Relaxed structures: InAs/In0.1875Al0.625Ga0.1875As0.4375Sb0.5625 on InP(001)

Each layer is strained to the substrate's lattice, and an alloy is one quasirandom cell.

Bulk In0.1875Al0.625Ga0.1875As0.4375Sb0.5625, strained in its (001) plane (10 Al, 7 As, 3 Ga, 3 In and 9 Sb atoms), relaxed in r2SCAN+rVV10:
32
Lattice="8.3226 0 0 0 8.3226 0 0 0 12.2394" pbc="T T T"
Al 0.092 4.322 0.781
Ga 0.067 8.204 0.784
In 4.081 4.194 0.886
Ga 4.085 8.266 0.891
As 2.044 8.192 2.267
Sb 6.271 8.27 2.348
As 1.95 4.308 2.366
Sb 6.361 4.199 2.45
In 1.976 2.062 3.727
Al 2.05 6.27 3.842
Al 6.377 2.033 3.939
Al 6.246 6.276 4.038
As 0.033 6.273 5.322
As 4.11 6.275 5.301
As 8.301 2.044 5.431
Sb 4.194 2.058 5.41
Al 8.31 4.186 6.685
Al 4.172 4.318 6.792
Al 0.075 8.284 6.77
Ga 4.078 8.188 6.884
As 2.024 8.177 8.249
Sb 2.042 4.278 8.289
Sb 6.278 4.208 8.387
Sb 6.28 8.274 8.359
In 2.062 1.963 9.774
Al 6.263 2.062 9.933
Al 1.953 6.352 9.895
Al 6.388 6.261 10.043
Sb 4.128 6.331 11.395
Sb 4.184 1.973 11.517
As 0.058 6.269 11.488
Sb 8.306 2.084 11.588

A superlattice of the two layers (14 Al, 36 As, 5 Ga, 29 In and 12 Sb atoms), relaxed in r2SCAN:
96
Lattice="8.3226 0 0 0 8.3226 0 0 0 37.2845" pbc="T T T"
In 0.005 4.198 0.715
In 4.135 4.261 0.776
In 4.138 8.24 0.777
In 0.004 8.302 0.754
As 2.054 4.184 2.344
As 6.249 4.203 2.318
As 6.24 8.294 2.334
As 2.065 8.31 2.357
In 2.078 2.089 3.912
In 6.232 2.09 3.88
In 6.254 6.244 3.949
In 2.058 6.243 3.95
As 4.164 2.085 5.488
As 8.309 2.084 5.486
As 4.157 6.243 5.508
As 8.318 6.244 5.543
In 4.159 0.007 7.084
In 8.32 0.017 7.098
In 8.32 4.148 7.097
In 4.159 4.159 7.084
As 2.083 0.005 8.679
As 6.235 0.004 8.675
As 2.084 4.158 8.674
As 6.234 4.159 8.67
In 2.086 2.085 10.265
In 6.237 2.084 10.255
In 2.085 6.239 10.262
In 6.237 6.239 10.252
As 4.167 2.083 11.847
As 8.318 2.092 11.832
As 8.316 6.228 11.836
As 4.168 6.237 11.855
In 4.173 0.005 13.431
In 8.314 0.001 13.393
In 4.174 4.153 13.443
In 8.312 4.157 13.44
As 2.063 0.004 14.969
As 6.264 0.018 15.009
As 2.082 4.149 15.008
As 6.244 4.14 15.054
In 2.077 6.255 16.548
In 2.056 2.058 16.578
In 6.257 6.26 16.585
In 6.273 2.056 16.658
As 4.15 6.326 18.133
As 4.125 1.974 18.169
As 0.023 6.229 18.178
As 0.046 2.079 18.268
Al 0.079 4.196 19.59
In 4.105 4.163 19.621
Ga 0.077 8.272 19.576
Ga 4.08 8.296 19.596
As 2.068 8.206 21.031
As 1.975 4.279 21.124
Sb 6.252 8.304 21.1
Sb 6.348 4.159 21.242
In 2.008 2.058 22.519
Al 2.056 6.261 22.589
Al 6.363 2.019 22.749
Al 6.248 6.281 22.773
As 0.033 6.271 24.074
As 4.117 6.272 24.06
As 8.313 2.038 24.206
Sb 4.196 2.053 24.228
Al 8.31 4.188 25.456
Al 0.078 8.276 25.543
Al 4.176 4.328 25.576
Ga 4.081 8.17 25.669
As 2.024 8.171 27.03
Sb 2.041 4.282 27.07
Sb 6.285 8.27 27.142
Sb 6.283 4.21 27.169
In 2.065 1.961 28.557
Al 6.262 2.062 28.719
Al 1.957 6.354 28.683
Al 6.391 6.26 28.829
Sb 4.131 6.337 30.186
Sb 4.186 1.973 30.31
As 0.061 6.277 30.27
Sb 8.307 2.083 30.376
Al 0.1 4.331 31.797
Ga 0.061 8.203 31.823
In 4.074 4.2 31.919
Ga 4.094 8.267 31.936
As 2.041 8.19 33.306
As 1.941 4.318 33.402
Sb 6.276 8.264 33.413
Sb 6.372 4.224 33.457
In 1.949 2.067 34.762
Al 6.398 2.072 34.95
Al 2.046 6.273 34.898
Al 6.241 6.254 35.108
As 4.095 6.252 36.342
Sb 4.206 2.088 36.368
As 0.036 6.272 36.379
As 8.284 2.07 36.467
